Relaxed structures from a DFT study of interstitial H in amorphous Ga-Zn oxide (Ga:Zn = 1:5)

They can include metastable forms and reference structures, such as a clean host or a free molecule. Learned potentials proposed many of the starting structures, and made any amorphous part.

A periodic cell (Ga12HO78Zn60, charge +1), relaxed in r2SCAN:
151
Lattice="12.4306 0 0 0 12.4306 0 0 0 12.4306" pbc="T T T"
O 6.575 6.259 0.039
O 4.721 3.21 0.218
Zn 5.121 5.143 0.696
O 9.386 6.619 0.703
Ga 7.775 7.485 0.702
Zn 5.799 1.67 0.784
O 5.62 10.39 0.867
Zn 3.122 2.461 0.971
Ga 4.027 11.279 1.039
Zn 0.331 1.643 1.072
Zn 10.016 2.956 1.147
Zn 0.527 7.141 1.092
O 0.908 9.106 1.097
O 4.165 0.696 1.384
Zn 10.083 11.982 1.472
O 9.995 9.96 1.604
O 11.91 0.083 1.892
O 3.866 7.899 1.92
O 1.629 2.705 2.127
Zn 10.386 5.986 2.223
O 7.336 8.401 2.241
Zn 11.747 9.444 2.163
O 11.198 4.155 2.277
Zn 5.395 9.045 2.325
O 8.377 11.995 2.363
Zn 0.693 4.37 2.543
O 4.67 5.002 2.507
O 1.692 6.03 2.489
Zn 2.363 9.114 2.454
O 11.638 7.44 2.566
O 3.218 10.838 2.611
O 6.218 1.885 2.755
O 9.006 2.554 2.788
Zn 8.329 10.103 2.781
Ga 3.535 6.405 2.903
Zn 4.675 0.714 3.214
Ga 7.891 1.119 3.156
Zn 5.515 3.596 3.489
O 9.077 5.982 3.693
Ga 12.272 12.356 3.697
Zn 8.563 4.107 3.879
Zn 0.526 7.059 3.907
Zn 7.915 7.491 3.866
O 12.059 10.491 3.919
Zn 11.078 2.871 4.036
Zn 2.005 2.345 4.062
O 5.398 9.638 4.16
O 1.839 8.39 4.263
O 1.422 0.561 4.372
O 10.959 0.951 4.519
O 3.831 3.049 4.527
O 0.546 3.629 4.475
Zn 3.891 10.772 4.486
O 8.765 9.187 4.632
O 4.04 6.57 4.705
Zn 10.537 9.63 4.672
O 6.88 3.96 4.844
O 7.836 0.54 4.941
O 4.836 0.163 4.974
O 10.029 3.931 5.319
Zn 10.191 5.866 5.316
Zn 5.26 8.183 5.328
Zn 3.906 4.761 5.478
O 12.141 6.305 5.5
O 6.95 7.224 5.549
Zn 0.958 9.686 5.466
Zn 9.605 0.501 5.767
Ga 0.629 4.718 5.939
Zn 2.667 7.325 5.942
O 2.561 10.776 5.857
Ga 6.407 0.113 5.999
Zn 4.424 1.954 6.003
Zn 6.589 5.456 6.1
Zn 1.734 0.093 6.246
O 11.541 9.286 6.283
Zn 7.745 2.98 6.416
O 2.288 5.331 6.423
Zn 8.361 8.236 6.506
O 6.174 1.815 6.895
O 9.771 6.922 6.911
O 2.868 1.511 6.984
O 9.286 1.951 7.034
Zn 10.641 3.282 7.123
Zn 11.696 7.547 7.087
O 4.443 8.307 7.093
O 1.6 8.422 7.127
O 4.942 4.802 7.232
Zn 11.17 10.872 7.223
O 6.312 11.35 7.338
O 0.253 11.928 7.345
O 12.322 4.041 7.445
Zn 3.153 9.769 7.384
O 7.818 4.698 7.485
O 9.457 11.616 7.48
Zn 3.274 4.968 8.187
Zn 9.333 5.682 8.328
O 7.72 8.831 8.266
Zn 7.893 10.745 8.267
Zn 5.739 8.217 8.442
Zn 9.561 0.856 8.603
Ga 3.274 1.534 8.728
Zn 6.33 4.957 8.716
Zn 6.34 1.87 8.854
O 12.068 6.969 8.922
Zn 1.517 7.796 8.889
H 9.086 3.461 8.974
O 9.95 3.891 9.038
Zn 0.359 5.073 9.006
O 3.543 10.678 9.015
Zn 5.267 11.55 8.992
Zn 0.157 12.429 9.132
O 2.126 5.965 9.278
O 4.789 0.921 9.473
O 3.071 3.292 9.536
O 6.468 6.716 9.474
O 1.738 1.026 9.611
O 11.077 1.122 9.703
O 8.036 1.308 9.716
Zn 8.091 7.84 9.927
O 6.227 3.531 10.012
O 9.6 6.574 10.155
O 6.934 11.152 10.183
Ga 1.507 2.684 10.5
O 0.152 3.822 10.456
O 5.042 8.798 10.532
Ga 11.358 7.255 10.621
O 1.963 8.573 10.635
Ga 3.421 9.694 10.557
Zn 10.863 2.921 10.68
Zn 4.458 3.826 10.817
O 0.27 11.505 11.003
Ga 7.903 0.016 11.102
Zn 7.649 2.831 11.145
Zn 5.329 6.935 11.073
Zn 2.149 6.404 11.189
O 11.174 8.97 11.151
Zn 1.985 12.391 11.331
Zn 11.127 0.154 11.44
O 3.913 5.676 11.548
Zn 6.337 9.894 11.602
Zn 9.119 5.464 11.668
O 0.255 6.501 11.749
O 7.958 8.73 11.707
Zn 0.53 9.666 11.659
O 9.231 3.633 11.845
O 9.44 11.677 11.819
O 3.167 11.009 11.863
O 1.82 1.772 12.086
Zn 9.679 9.686 12.105
O 7.335 1.275 12.292
O 11.165 1.875 12.427

A periodic cell (Ga12HO78Zn60, charge +1), relaxed in HSE06:
151
Lattice="12.4306 0 0 0 12.4306 0 0 0 12.4306" pbc="T T T"
O 11.167 1.872 0
O 6.565 6.265 0.054
O 4.714 3.211 0.226
Zn 5.102 5.149 0.701
O 9.367 6.612 0.709
Ga 7.766 7.486 0.706
Zn 5.803 1.682 0.785
O 5.614 10.386 0.865
Zn 3.122 2.429 0.969
Ga 4.028 11.275 1.033
Zn 0.332 1.628 1.073
Zn 10.021 2.97 1.139
Zn 0.523 7.155 1.09
O 0.905 9.114 1.092
O 4.18 0.685 1.38
Zn 10.073 11.976 1.475
O 9.995 9.962 1.602
O 11.902 0.079 1.902
O 3.858 7.895 1.926
O 1.628 2.698 2.125
Zn 10.383 5.998 2.224
O 7.331 8.399 2.241
Zn 11.752 9.458 2.166
O 11.199 4.163 2.271
Zn 5.387 9.047 2.329
O 8.374 11.998 2.378
Zn 0.697 4.362 2.535
O 4.666 5.011 2.514
O 1.688 6.029 2.486
Zn 2.364 9.116 2.451
O 11.636 7.449 2.562
O 3.227 10.838 2.604
O 6.228 1.889 2.753
O 9.004 2.559 2.78
Zn 8.334 10.1 2.783
Ga 3.527 6.407 2.908
Zn 4.713 0.7 3.204
Ga 7.899 1.126 3.159
Zn 5.511 3.597 3.492
O 9.081 5.986 3.694
Ga 12.264 12.354 3.703
Zn 8.569 4.111 3.876
Zn 0.525 7.057 3.896
Zn 7.919 7.495 3.866
O 12.05 10.493 3.925
Zn 11.082 2.875 4.033
Zn 1.996 2.346 4.06
O 5.384 9.627 4.165
O 1.831 8.389 4.263
O 1.405 0.566 4.38
O 10.957 0.953 4.519
O 3.832 3.05 4.532
O 0.548 3.637 4.472
Zn 3.887 10.772 4.487
O 8.772 9.187 4.63
O 4.029 6.567 4.704
Zn 10.547 9.611 4.691
O 6.886 3.964 4.837
O 7.834 0.551 4.941
O 4.852 0.158 4.969
O 10.033 3.929 5.317
Zn 10.195 5.861 5.312
Zn 5.261 8.171 5.332
Zn 3.896 4.764 5.484
O 12.144 6.303 5.495
O 6.952 7.22 5.544
Zn 0.965 9.681 5.476
Zn 9.6 0.514 5.77
Ga 0.627 4.72 5.935
Zn 2.663 7.326 5.944
O 2.56 10.781 5.861
Ga 6.413 0.122 6.002
Zn 4.417 1.932 5.992
Zn 6.595 5.451 6.098
Zn 1.724 0.094 6.251
O 11.544 9.283 6.298
Zn 7.739 2.982 6.417
O 2.28 5.332 6.422
Zn 8.354 8.226 6.507
O 6.171 1.817 6.893
O 9.768 6.915 6.905
O 2.871 1.508 6.991
O 9.285 1.957 7.038
Zn 10.645 3.285 7.118
Zn 11.686 7.536 7.083
O 4.451 8.31 7.096
O 1.612 8.43 7.134
O 4.939 4.817 7.232
Zn 11.178 10.859 7.252
O 6.323 11.368 7.343
O 12.331 4.038 7.437
Zn 3.161 9.77 7.382
O 0.245 11.932 7.357
O 7.815 4.699 7.488
O 9.467 11.613 7.487
Zn 3.26 4.958 8.179
Zn 9.33 5.685 8.331
O 7.723 8.832 8.265
Zn 7.894 10.744 8.264
Zn 5.738 8.22 8.453
Zn 9.557 0.857 8.599
Ga 3.273 1.541 8.729
Zn 6.327 4.958 8.712
Zn 6.339 1.87 8.855
O 12.061 6.964 8.92
Zn 1.506 7.787 8.887
H 9.103 3.465 8.952
O 9.96 3.899 9.025
Zn 0.357 5.065 9.005
O 3.561 10.665 9.019
Zn 5.272 11.556 8.996
Zn 0.161 0.026 9.134
O 2.12 5.962 9.273
O 4.786 0.926 9.464
O 3.074 3.289 9.543
O 6.47 6.716 9.477
O 1.746 1.033 9.615
O 11.072 1.13 9.7
O 8.034 1.297 9.715
Zn 8.088 7.843 9.932
O 6.232 3.533 10.008
O 9.602 6.578 10.156
O 6.934 11.153 10.194
Ga 1.517 2.681 10.507
O 0.166 3.816 10.459
O 5.038 8.792 10.54
Ga 11.358 7.258 10.615
O 1.966 8.577 10.626
Ga 3.423 9.691 10.557
Zn 10.873 2.924 10.682
Zn 4.468 3.818 10.825
O 0.268 11.508 10.998
Ga 7.903 0.014 11.104
Zn 7.662 2.819 11.132
Zn 5.335 6.93 11.078
O 11.17 8.97 11.139
Zn 2.148 6.403 11.175
Zn 1.982 12.382 11.324
Zn 11.123 0.16 11.429
O 3.913 5.672 11.542
Zn 0.528 9.664 11.646
Zn 6.335 9.888 11.603
Zn 9.118 5.469 11.67
O 0.251 6.51 11.745
O 7.958 8.727 11.713
O 9.237 3.639 11.83
O 9.44 11.682 11.819
O 3.171 11.005 11.859
O 1.82 1.762 12.085
Zn 9.68 9.688 12.105
O 7.326 1.273 12.279

A periodic cell (Ga12HO78Zn60, charge -1), relaxed in r2SCAN:
151
Lattice="12.4306 0 0 0 12.4306 0 0 0 12.4306" pbc="T T T"
O 6.334 6.449 0.121
O 4.902 3.2 0.255
O 9.262 6.628 0.721
Ga 7.685 7.544 0.696
Zn 5.889 1.606 0.852
O 5.536 10.384 0.875
Zn 0.427 1.565 0.955
Zn 3.239 2.539 0.981
Zn 5.732 4.878 1.022
Ga 3.947 11.304 1.01
Zn 10.093 2.934 1.093
Zn 0.476 7.117 1.087
O 0.864 9.052 1.126
Zn 10.136 12.001 1.329
O 4.211 0.696 1.439
O 10.008 9.978 1.533
O 11.872 0.193 1.916
H 7.217 4.427 1.852
O 3.823 7.862 1.946
O 1.662 2.72 2.044
O 11.141 4.226 2.199
Zn 10.326 6.023 2.212
Zn 11.71 9.42 2.208
O 7.324 8.462 2.261
Zn 5.346 9.034 2.322
O 8.438 12.014 2.294
Zn 0.618 4.308 2.487
O 4.486 4.829 2.48
O 1.604 5.991 2.471
Zn 2.318 9.051 2.469
O 11.589 7.431 2.612
O 3.152 10.8 2.579
O 6.294 1.813 2.832
O 9.102 2.556 2.817
Ga 3.472 6.314 2.826
Zn 8.394 10.132 2.751
Ga 8.007 1.093 3.195
Zn 4.743 0.654 3.251
Zn 8.15 4.274 3.27
Zn 5.468 3.521 3.519
O 9.029 5.978 3.697
Ga 12.227 12.386 3.702
Zn 7.931 7.542 3.873
O 12.003 10.508 3.932
Zn 1.979 2.324 3.969
Zn 0.435 6.911 3.955
Zn 10.846 2.872 4.052
O 5.305 9.585 4.168
O 1.449 0.525 4.272
O 1.719 8.306 4.262
O 0.439 3.528 4.396
O 10.904 0.928 4.542
O 3.803 2.972 4.535
Zn 3.84 10.76 4.461
O 8.75 9.237 4.638
O 3.96 6.516 4.658
O 6.888 3.999 4.784
Zn 10.495 9.737 4.828
O 7.93 0.427 4.943
O 4.864 0.107 5.014
Zn 10.064 5.776 5.343
Zn 5.168 8.109 5.312
Zn 0.913 9.645 5.425
O 9.963 3.879 5.481
Zn 3.894 4.717 5.453
O 6.902 7.225 5.513
O 12.091 6.117 5.592
O 2.504 10.728 5.844
Zn 9.661 0.47 5.887
Ga 0.595 4.484 5.943
Zn 2.561 7.214 5.917
Ga 6.475 0.137 6.003
Zn 4.463 1.935 6.022
Zn 1.791 0.086 6.141
Zn 6.57 5.446 6.085
Zn 7.932 3.103 6.264
O 2.233 5.2 6.357
O 11.561 9.416 6.407
Zn 8.257 8.209 6.549
O 6.249 1.87 6.813
O 9.73 6.975 6.862
O 2.891 1.485 6.976
Zn 11.657 7.573 7.043
O 9.253 1.931 7.096
O 4.389 8.238 7.09
O 1.557 8.338 7.121
O 0.139 12.399 7.137
O 4.912 4.813 7.215
Zn 10.554 3.348 7.282
O 6.42 11.382 7.347
O 0.138 3.444 7.424
Zn 3.091 9.681 7.368
Zn 11.368 11.031 7.394
O 7.826 4.765 7.489
O 9.55 11.592 7.64
Zn 0.139 1.52 8.209
Zn 3.211 4.909 8.168
Zn 9.355 5.702 8.347
O 7.59 8.797 8.297
Zn 7.952 10.692 8.296
Zn 5.587 8.172 8.529
Zn 9.534 0.886 8.678
Ga 3.297 1.507 8.727
Zn 6.327 4.976 8.71
Zn 6.369 1.92 8.771
Zn 0.058 4.954 8.902
O 11.967 6.998 8.882
Zn 1.437 7.729 8.937
O 3.581 10.68 8.922
O 10.554 4.321 8.983
Zn 5.31 11.527 8.952
O 1.893 5.84 9.123
O 4.84 0.904 9.397
O 1.638 1.135 9.507
O 3.202 3.27 9.519
O 11.138 1.43 9.563
O 6.279 6.684 9.59
O 7.989 1.27 9.724
O 6.263 3.53 9.993
Zn 7.901 7.806 9.982
O 9.476 6.654 10.17
O 6.907 11.12 10.217
O 1.796 8.786 10.501
Ga 3.328 9.756 10.497
Ga 1.682 2.724 10.554
Zn 10.952 3.146 10.644
O 0.421 3.969 10.638
Ga 11.259 7.306 10.559
O 4.904 8.771 10.562
Zn 4.547 3.89 10.886
Zn 7.709 2.816 11.085
Zn 1.768 5.771 11.088
O 11.109 9.015 11.086
Ga 7.882 12.427 11.109
Zn 11.201 0.277 11.172
Zn 4.989 6.885 11.187
Zn 1.865 12.37 11.155
O 3.642 5.543 11.439
O 0.214 11.547 11.438
Zn 6.218 9.875 11.601
Zn 9.175 5.489 11.668
O 0.073 6.506 11.746
O 7.893 8.787 11.719
Zn 0.451 9.675 11.698
O 9.508 11.751 11.712
O 9.281 3.659 11.778
O 3.209 11.123 11.763
Zn 9.639 9.746 12.037
O 2.016 1.733 12.059
O 7.405 1.288 12.303
O 11.265 1.951 12.32

A periodic cell (Ga12HO78Zn60, charge -1), relaxed in HSE06:
151
Lattice="12.4306 0 0 0 12.4306 0 0 0 12.4306" pbc="T T T"
O 6.34 6.448 0.122
O 4.888 3.205 0.263
O 9.246 6.623 0.723
Ga 7.68 7.546 0.699
Zn 5.896 1.629 0.852
O 5.533 10.381 0.874
Zn 0.419 1.553 0.957
Zn 3.231 2.497 0.974
Zn 5.709 4.893 1.028
Ga 3.952 11.302 1.004
Zn 10.096 2.955 1.085
Zn 0.479 7.128 1.081
O 0.862 9.059 1.121
Zn 10.127 11.993 1.335
O 4.227 0.686 1.43
O 10.006 9.977 1.531
O 11.867 0.182 1.921
H 7.196 4.412 1.875
O 1.657 2.712 2.039
O 3.817 7.862 1.954
O 11.143 4.237 2.187
Zn 10.323 6.033 2.209
Zn 11.711 9.426 2.209
O 7.319 8.458 2.259
Zn 5.34 9.038 2.326
O 8.436 12.015 2.308
Zn 0.62 4.302 2.481
O 4.489 4.85 2.499
O 1.603 5.99 2.468
Zn 2.318 9.059 2.464
O 11.589 7.435 2.602
O 3.166 10.803 2.574
O 6.306 1.816 2.828
O 9.108 2.555 2.816
Ga 3.464 6.322 2.836
Zn 8.398 10.127 2.753
Zn 4.78 0.642 3.236
Ga 8.016 1.097 3.198
Zn 8.162 4.271 3.293
Zn 5.473 3.527 3.517
O 9.032 5.984 3.695
Ga 12.224 12.379 3.703
Zn 0.434 6.915 3.939
Zn 7.933 7.549 3.875
O 11.998 10.506 3.936
Zn 1.973 2.324 3.964
Zn 10.849 2.867 4.057
O 5.298 9.576 4.173
O 1.435 0.529 4.276
O 1.713 8.306 4.261
O 0.443 3.536 4.393
O 10.906 0.922 4.542
O 3.807 2.976 4.534
Zn 3.841 10.759 4.462
O 8.761 9.24 4.632
O 3.948 6.517 4.664
O 6.886 3.999 4.792
Zn 10.507 9.726 4.85
O 7.926 0.439 4.946
O 4.881 0.102 5.003
Zn 10.072 5.776 5.336
Zn 5.169 8.102 5.319
Zn 0.922 9.64 5.436
O 9.975 3.883 5.479
Zn 3.882 4.719 5.458
O 6.905 7.223 5.513
O 12.097 6.121 5.585
O 2.508 10.732 5.846
Zn 9.656 0.483 5.887
Ga 0.588 4.485 5.937
Zn 2.552 7.212 5.919
Ga 6.478 0.142 6.006
Zn 4.456 1.912 6.003
Zn 1.779 0.084 6.142
Zn 6.573 5.446 6.088
Zn 7.916 3.103 6.281
O 2.222 5.197 6.358
O 11.568 9.417 6.424
Zn 8.254 8.199 6.553
O 6.24 1.865 6.816
O 9.729 6.97 6.858
O 2.896 1.477 6.977
Zn 11.648 7.568 7.044
O 9.254 1.938 7.095
O 4.402 8.247 7.097
O 1.571 8.348 7.127
O 0.134 12.391 7.145
O 4.906 4.828 7.216
Zn 10.552 3.354 7.28
O 0.135 3.445 7.413
Zn 3.103 9.686 7.366
Zn 11.374 11.019 7.433
O 6.425 11.396 7.353
O 7.823 4.768 7.495
O 9.557 11.59 7.646
Zn 0.139 1.512 8.212
Zn 3.196 4.897 8.164
Zn 9.358 5.705 8.349
O 7.602 8.804 8.298
Zn 7.949 10.7 8.301
Zn 5.596 8.181 8.536
Zn 9.531 0.891 8.67
Ga 3.294 1.512 8.723
Zn 6.32 4.979 8.71
Zn 6.361 1.916 8.778
Zn 0.057 4.948 8.904
O 11.962 7.002 8.881
Zn 1.43 7.727 8.934
O 3.592 10.672 8.929
O 10.557 4.326 8.978
Zn 5.311 11.536 8.957
O 1.885 5.84 9.118
O 4.83 0.908 9.395
O 1.643 1.137 9.502
O 3.196 3.264 9.522
O 11.134 1.432 9.559
O 6.288 6.688 9.587
O 7.988 1.26 9.72
O 6.264 3.532 9.991
Zn 7.906 7.81 9.984
O 9.482 6.656 10.171
O 6.906 11.125 10.227
O 1.8 8.793 10.49
Ga 3.331 9.753 10.498
Ga 1.681 2.713 10.552
Zn 10.957 3.144 10.642
O 0.429 3.961 10.637
Ga 11.263 7.308 10.555
O 4.902 8.771 10.566
Zn 4.547 3.879 10.89
Zn 7.717 2.807 11.073
Zn 1.77 5.765 11.076
O 11.106 9.014 11.076
Zn 1.865 12.361 11.147
Ga 7.883 12.427 11.109
Zn 11.198 0.28 11.172
Zn 4.999 6.882 11.185
O 3.647 5.542 11.421
O 0.212 11.547 11.418
Zn 6.219 9.87 11.602
Zn 9.168 5.495 11.668
O 0.074 6.511 11.739
O 7.894 8.784 11.724
Zn 0.451 9.676 11.686
O 9.504 11.754 11.709
O 9.281 3.666 11.765
O 3.208 11.116 11.764
Zn 9.643 9.747 12.036
O 2.007 1.722 12.052
O 7.396 1.286 12.29
O 11.262 1.949 12.324

A periodic cell (Ga12HO78Zn60, charge +1), relaxed in r2SCAN:
151
Lattice="12.4306 0 0 0 12.4306 0 0 0 12.4306" pbc="T T T"
O 6.462 6.31 0.055
O 4.727 3.213 0.212
Zn 5.051 5.148 0.689
O 9.295 6.587 0.748
Ga 7.705 7.488 0.707
Zn 5.841 1.703 0.782
O 5.599 10.396 0.876
Zn 0.34 1.628 1.032
Zn 3.149 2.423 0.96
Ga 4.006 11.285 1.04
Zn 10.032 2.974 1.102
Zn 0.497 7.164 1.087
O 0.873 9.121 1.082
O 4.216 0.694 1.388
Zn 10.069 11.995 1.451
O 9.966 9.975 1.607
O 11.897 0.09 1.875
O 3.84 7.917 1.922
O 1.633 2.716 2.073
O 11.189 4.18 2.242
Zn 10.361 6 2.238
Zn 11.721 9.463 2.155
O 7.309 8.413 2.257
Zn 5.372 9.054 2.333
Zn 2.33 9.123 2.44
O 8.367 12.022 2.356
Zn 0.689 4.381 2.455
O 4.628 5.003 2.508
O 1.664 6.054 2.483
O 11.611 7.455 2.587
O 3.167 10.856 2.6
O 6.239 1.927 2.758
O 9.029 2.586 2.784
Zn 8.304 10.126 2.779
Ga 3.512 6.423 2.904
Zn 4.725 0.732 3.214
Ga 7.91 1.15 3.159
Zn 5.527 3.632 3.499
O 9.074 5.988 3.73
Ga 12.257 12.373 3.678
Zn 8.591 4.106 3.927
Zn 0.492 7.057 3.924
Zn 7.918 7.507 3.871
O 12.045 10.51 3.91
Zn 2.034 2.356 3.99
Zn 11.09 2.884 4.004
O 5.367 9.682 4.157
O 1.409 0.591 4.345
O 1.809 8.39 4.259
O 0.57 3.643 4.384
O 10.947 0.97 4.505
O 3.834 3.077 4.523
Zn 3.846 10.802 4.469
O 8.746 9.216 4.63
O 4.043 6.602 4.695
Zn 10.516 9.661 4.662
O 7.82 0.56 4.94
O 6.892 3.988 4.867
O 4.804 0.188 4.983
O 10.132 3.958 5.347
Zn 5.252 8.221 5.319
Zn 10.165 5.899 5.357
Zn 3.957 4.797 5.482
O 6.933 7.257 5.549
Zn 0.94 9.691 5.454
O 12.143 6.27 5.567
Zn 9.595 0.543 5.768
Ga 0.699 4.721 5.831
Zn 2.673 7.35 5.943
O 2.529 10.798 5.859
Ga 6.388 0.135 5.997
Zn 4.364 1.962 6.001
Zn 6.616 5.493 6.128
Zn 1.7 0.109 6.213
O 11.532 9.32 6.273
O 2.309 5.346 6.39
Zn 7.693 3.001 6.474
Zn 8.333 8.268 6.52
O 6.117 1.832 6.889
O 9.741 6.97 6.917
O 2.755 1.61 6.975
O 9.249 1.986 7.027
Zn 11.651 7.6 7.109
O 4.417 8.331 7.079
O 1.586 8.426 7.13
Zn 10.579 3.352 7.18
Zn 11.148 10.91 7.201
H 0.847 2.851 7.272
O 0.226 3.602 7.284
O 4.933 4.84 7.255
O 6.302 11.369 7.333
O 0.189 12.031 7.309
Zn 3.11 9.777 7.391
O 7.841 4.724 7.506
O 9.442 11.651 7.487
Zn 3.237 4.965 8.193
O 7.673 8.858 8.273
Zn 7.884 10.769 8.266
Zn 9.378 5.658 8.358
Zn 5.7 8.229 8.438
Zn 9.538 0.915 8.598
Ga 3.263 1.522 8.707
Zn 6.346 4.973 8.729
Zn 6.319 1.865 8.847
O 10.62 4.272 8.874
O 12.019 7.016 8.919
Zn 1.48 7.741 8.881
O 3.507 10.692 9.015
Zn 5.253 11.52 8.992
Zn 0.122 0.02 9.12
Zn 0.086 5.003 9.058
O 1.957 5.861 9.222
O 4.771 0.898 9.437
O 3.104 3.268 9.527
O 6.412 6.732 9.483
O 1.722 1.028 9.588
O 11.068 1.203 9.673
O 7.998 1.269 9.697
Zn 8.031 7.856 9.932
O 6.235 3.524 9.994
O 9.546 6.63 10.175
O 6.9 11.148 10.2
Ga 1.577 2.662 10.541
O 4.998 8.806 10.521
Ga 3.37 9.68 10.544
Zn 10.906 3.02 10.581
O 0.276 3.838 10.61
Ga 11.307 7.296 10.608
O 1.906 8.578 10.6
Zn 4.484 3.814 10.806
O 0.222 11.517 10.958
Ga 7.875 0.015 11.108
Zn 7.718 2.833 11.054
Zn 2.019 6.23 11.142
Zn 5.238 6.941 11.064
O 11.131 9 11.164
Zn 1.964 12.341 11.287
Zn 11.094 0.209 11.406
O 3.836 5.644 11.505
Zn 0.497 9.671 11.63
Zn 6.29 9.889 11.607
O 9.297 3.653 11.734
Zn 9.148 5.486 11.669
O 7.917 8.738 11.724
O 0.177 6.512 11.753
O 9.429 11.694 11.808
O 3.145 10.985 11.867
O 1.872 1.689 12.091
Zn 9.63 9.703 12.11
O 7.373 1.323 12.279
O 11.18 1.899 12.4

A periodic cell (Ga12HO78Zn60, charge +1), relaxed in HSE06:
151
Lattice="12.4306 0 0 0 12.4306 0 0 0 12.4306" pbc="T T T"
O 6.45 6.317 0.07
O 4.72 3.214 0.22
Zn 5.033 5.153 0.695
Ga 7.697 7.487 0.711
Zn 5.844 1.715 0.784
O 9.274 6.575 0.752
O 5.593 10.39 0.875
Zn 0.341 1.614 1.033
Zn 3.149 2.392 0.96
Ga 4.009 11.282 1.033
Zn 10.039 2.988 1.094
Zn 0.495 7.179 1.083
O 0.871 9.13 1.079
O 4.23 0.684 1.385
Zn 10.058 11.99 1.454
O 9.966 9.977 1.605
O 11.888 0.088 1.885
O 3.833 7.913 1.929
O 1.634 2.709 2.071
O 11.19 4.189 2.236
Zn 10.358 6.01 2.236
Zn 11.725 9.476 2.158
O 7.306 8.41 2.256
Zn 5.366 9.054 2.336
Zn 0.692 4.373 2.449
Zn 2.332 9.127 2.437
O 8.364 12.025 2.372
O 4.626 5.012 2.516
O 1.662 6.053 2.478
O 11.609 7.462 2.578
O 3.18 10.856 2.594
O 6.25 1.93 2.756
O 9.029 2.59 2.779
Zn 8.309 10.121 2.782
Ga 3.505 6.425 2.909
Zn 4.765 0.714 3.204
Ga 7.92 1.156 3.162
Zn 5.522 3.631 3.501
O 9.078 5.993 3.729
Ga 12.248 12.371 3.683
Zn 8.595 4.112 3.919
Zn 0.493 7.056 3.907
Zn 7.92 7.512 3.871
O 12.036 10.512 3.915
Zn 2.024 2.356 3.988
Zn 11.091 2.886 4.005
O 5.355 9.668 4.162
O 1.802 8.388 4.259
O 1.392 0.596 4.352
O 0.57 3.65 4.381
O 10.945 0.97 4.507
O 3.834 3.078 4.529
Zn 3.846 10.799 4.47
O 8.752 9.216 4.627
O 4.031 6.597 4.696
Zn 10.525 9.645 4.68
O 7.819 0.571 4.941
O 6.898 3.991 4.859
O 4.821 0.183 4.976
O 10.13 3.955 5.347
Zn 5.253 8.207 5.325
Zn 10.169 5.892 5.35
Zn 3.943 4.798 5.489
O 6.936 7.25 5.545
Zn 0.947 9.685 5.464
O 12.146 6.267 5.556
Zn 9.59 0.552 5.771
Ga 0.694 4.723 5.825
Zn 2.669 7.351 5.946
O 2.53 10.802 5.861
Ga 6.394 0.145 6.001
Zn 4.359 1.941 5.989
Zn 6.621 5.486 6.126
Zn 1.69 0.107 6.216
O 11.535 9.317 6.286
O 2.297 5.347 6.391
Zn 7.693 3.004 6.472
Zn 8.327 8.254 6.521
O 6.117 1.836 6.887
O 9.74 6.961 6.91
O 2.758 1.608 6.979
O 9.251 1.988 7.031
Zn 11.641 7.588 7.102
O 4.424 8.333 7.083
O 1.599 8.434 7.136
Zn 10.588 3.342 7.177
Zn 11.158 10.893 7.234
H 0.853 2.855 7.257
O 0.232 3.599 7.269
O 4.928 4.853 7.255
O 6.312 11.389 7.339
O 0.189 12.023 7.324
Zn 3.12 9.781 7.389
O 7.839 4.724 7.509
O 9.452 11.643 7.493
Zn 3.223 4.955 8.187
O 7.676 8.857 8.273
Zn 7.883 10.766 8.263
Zn 9.383 5.655 8.357
Zn 5.699 8.231 8.452
Zn 9.53 0.908 8.595
Ga 3.26 1.533 8.706
Zn 6.342 4.974 8.725
Zn 6.316 1.868 8.849
O 10.632 4.277 8.861
O 12.015 7.024 8.917
Zn 1.47 7.743 8.882
O 3.525 10.683 9.017
Zn 5.258 11.532 8.998
Zn 0.126 0.048 9.124
Zn 0.085 5.005 9.063
O 1.95 5.865 9.217
O 4.764 0.908 9.426
O 3.104 3.27 9.534
O 6.412 6.731 9.489
O 1.729 1.04 9.591
O 11.06 1.208 9.669
O 7.994 1.258 9.697
Zn 8.029 7.854 9.935
O 6.24 3.528 9.991
O 9.551 6.632 10.175
O 6.898 11.15 10.212
Ga 1.583 2.662 10.548
O 4.992 8.801 10.528
Ga 3.373 9.682 10.544
Zn 10.916 3.02 10.583
O 0.285 3.835 10.61
Ga 11.307 7.305 10.601
O 1.908 8.592 10.591
Zn 4.492 3.807 10.814
Zn 7.725 2.821 11.046
O 0.222 11.525 10.957
Ga 7.874 0.013 11.11
Zn 2.018 6.225 11.131
Zn 5.242 6.937 11.071
O 11.127 9.003 11.155
Zn 1.962 12.338 11.282
Zn 11.089 0.215 11.397
O 3.836 5.639 11.502
Zn 0.495 9.673 11.619
Zn 6.289 9.881 11.607
O 9.299 3.656 11.721
Zn 9.151 5.489 11.667
O 0.174 6.523 11.747
O 7.918 8.733 11.729
O 9.427 11.7 11.809
O 3.15 10.988 11.862
O 1.871 1.685 12.088
Zn 9.63 9.706 12.11
O 7.363 1.32 12.268
O 11.182 1.896 12.404
